Relaxed structures: Si0.96875Sn0.03125/Si0.65625Ge0.34375 on Si0.5Ge0.5(110)

Each layer is strained to the substrate's lattice, and an alloy is one quasirandom cell.

Bulk Si0.65625Ge0.34375, strained in its (110) plane (11 Ge and 21 Si atoms), relaxed in r2SCAN+rVV10:
32
Lattice="7.8362 0 0 0 11.082 0 0 0 7.7543" pbc="T T T"
Ge 1.928 4.168 0.999
Si 5.906 4.196 0.97
Ge 3.94 5.569 0.98
Si 7.814 5.568 0.972
Si 1.934 9.657 0.971
Si 5.902 9.685 0.998
Si 0.007 11.046 1.002
Ge 3.911 11.046 0.951
Si 0.021 1.368 2.913
Ge 3.897 1.42 2.908
Si 1.923 2.772 2.937
Ge 5.917 2.801 2.909
Si 7.829 6.93 2.908
Si 3.924 6.962 2.932
Si 1.952 8.277 2.887
Si 5.884 8.305 2.915
Si 1.954 4.189 4.818
Si 5.881 4.217 4.846
Si 0.006 5.553 4.843
Si 3.911 5.555 4.835
Ge 1.929 9.663 4.846
Si 5.907 9.691 4.817
Si 7.816 11.062 4.814
Ge 3.942 11.064 4.865
Ge 7.828 1.338 6.782
Si 3.926 1.389 6.786
Ge 1.974 2.769 6.754
Ge 5.863 2.8 6.784
Si 0.021 6.904 6.784
Si 3.897 6.935 6.761
Si 1.944 8.276 6.806
Ge 5.892 8.304 6.778

A superlattice of the two layers (22 Ge, 104 Si and 2 Sn atoms), relaxed in r2SCAN:
128
Lattice="7.8362 0 0 0 11.082 0 0 0 30.8648" pbc="T T T"
Si 3.915 5.552 0.942
Si 1.965 4.187 0.994
Si 5.871 4.195 0.998
Si 0.003 5.533 0.98
Si 1.967 9.678 0.969
Si 5.87 9.697 0.989
Si 0.003 11.026 0.976
Si 3.915 11.064 0.985
Si 0.002 1.394 2.835
Si 3.917 6.938 2.844
Si 3.916 1.391 2.886
Si 1.95 2.747 2.864
Si 5.886 2.746 2.862
Si 0.001 6.943 2.883
Si 1.96 8.305 2.897
Si 5.876 8.304 2.898
Si 3.919 5.423 4.641
Si -0.001 0.047 4.763
Si 3.918 0.004 4.803
Si 1.937 4.131 4.772
Si 5.899 4.129 4.772
Si 7.835 5.539 4.79
Si 1.934 9.75 4.779
Si 5.901 9.748 4.78
Si -0.001 1.402 6.713
Si 3.918 1.399 6.716
Si 1.959 2.769 6.714
Si 5.876 2.769 6.716
Si -0.001 6.945 6.71
Sn 3.918 6.944 6.677
Si 1.841 8.412 6.709
Si 5.995 8.412 6.711
Si 1.942 4.145 8.645
Si 5.893 4.146 8.647
Si 0 5.546 8.633
Si 3.917 11.08 8.626
Si 0 0.025 8.651
Si 3.917 5.448 8.726
Si 1.94 9.734 8.651
Si 5.895 9.734 8.653
Si 0 1.406 10.548
Si 3.917 1.396 10.537
Si 1.942 2.748 10.542
Si 5.893 2.746 10.544
Si 0 6.939 10.549
Si 3.917 6.924 10.55
Si 1.958 8.306 10.551
Si 5.877 8.303 10.551
Si 3.92 0.001 12.449
Si 7.833 0.024 12.442
Si 1.939 4.142 12.445
Si 5.895 4.141 12.447
Si 3.918 5.444 12.374
Si 1.938 9.741 12.446
Si 5.897 9.739 12.444
Si 7.834 5.54 12.461
Si 3.921 1.407 14.349
Si 7.834 1.381 14.391
Si 1.951 2.744 14.357
Si 5.885 2.764 14.379
Si 7.832 6.947 14.377
Sn 3.919 6.973 14.4
Si 1.828 8.413 14.383
Si 6.005 8.422 14.387
Ge 1.9 4.117 16.334
Si 5.93 4.139 16.306
Si 7.81 5.573 16.31
Si 1.904 9.709 16.338
Si 5.932 9.719 16.346
Ge 3.914 11.056 16.282
Si 0.005 0.041 16.362
Ge 3.942 5.45 16.473
Si 1.949 8.273 18.226
Si 0.022 1.367 18.311
Ge 3.899 1.419 18.254
Si 1.913 2.765 18.306
Ge 5.93 2.794 18.28
Si 7.829 6.919 18.259
Si 3.925 6.951 18.324
Si 5.888 8.302 18.252
Si 1.959 4.195 20.179
Si 5.877 4.224 20.207
Si 0.007 5.553 20.204
Si 3.91 5.568 20.232
Ge 1.934 9.643 20.203
Si 5.904 9.672 20.172
Si 7.817 11.036 20.185
Ge 3.943 11.055 20.214
Ge 7.829 1.33 22.142
Si 3.927 1.38 22.144
Ge 1.975 2.764 22.113
Ge 5.863 2.795 22.142
Si 0.022 6.899 22.149
Ge 5.891 8.296 22.143
Si 3.897 6.93 22.153
Si 1.947 8.268 22.174
Ge 1.928 4.158 24.12
Si 5.908 4.185 24.089
Ge 3.942 5.559 24.114
Si 7.815 5.561 24.09
Si 1.933 9.653 24.089
Si 5.904 9.681 24.115
Si 0.007 11.041 24.119
Ge 3.912 11.042 24.074
Si 0.022 1.355 26.032
Ge 3.897 1.41 26.04
Ge 5.92 2.792 26.032
Si 7.829 6.923 26.027
Si 1.951 8.271 26.005
Si 5.886 8.301 26.033
Si 1.92 2.762 26.062
Si 3.925 6.959 26.053
Si 1.954 4.181 27.941
Si 3.91 5.545 27.941
Si 5.907 9.679 27.944
Si 7.817 11.058 27.939
Si 5.88 4.211 27.967
Si 0.008 5.55 27.966
Ge 1.929 9.65 27.97
Ge 3.94 11.055 28.005
Si 3.922 1.373 29.944
Ge 7.831 1.352 29.897
Ge 1.982 2.789 29.905
Ge 5.853 2.799 29.913
Si 0.024 6.894 29.914
Si 3.895 6.899 29.876
Si 1.956 8.264 29.932
Ge 5.882 8.284 29.901
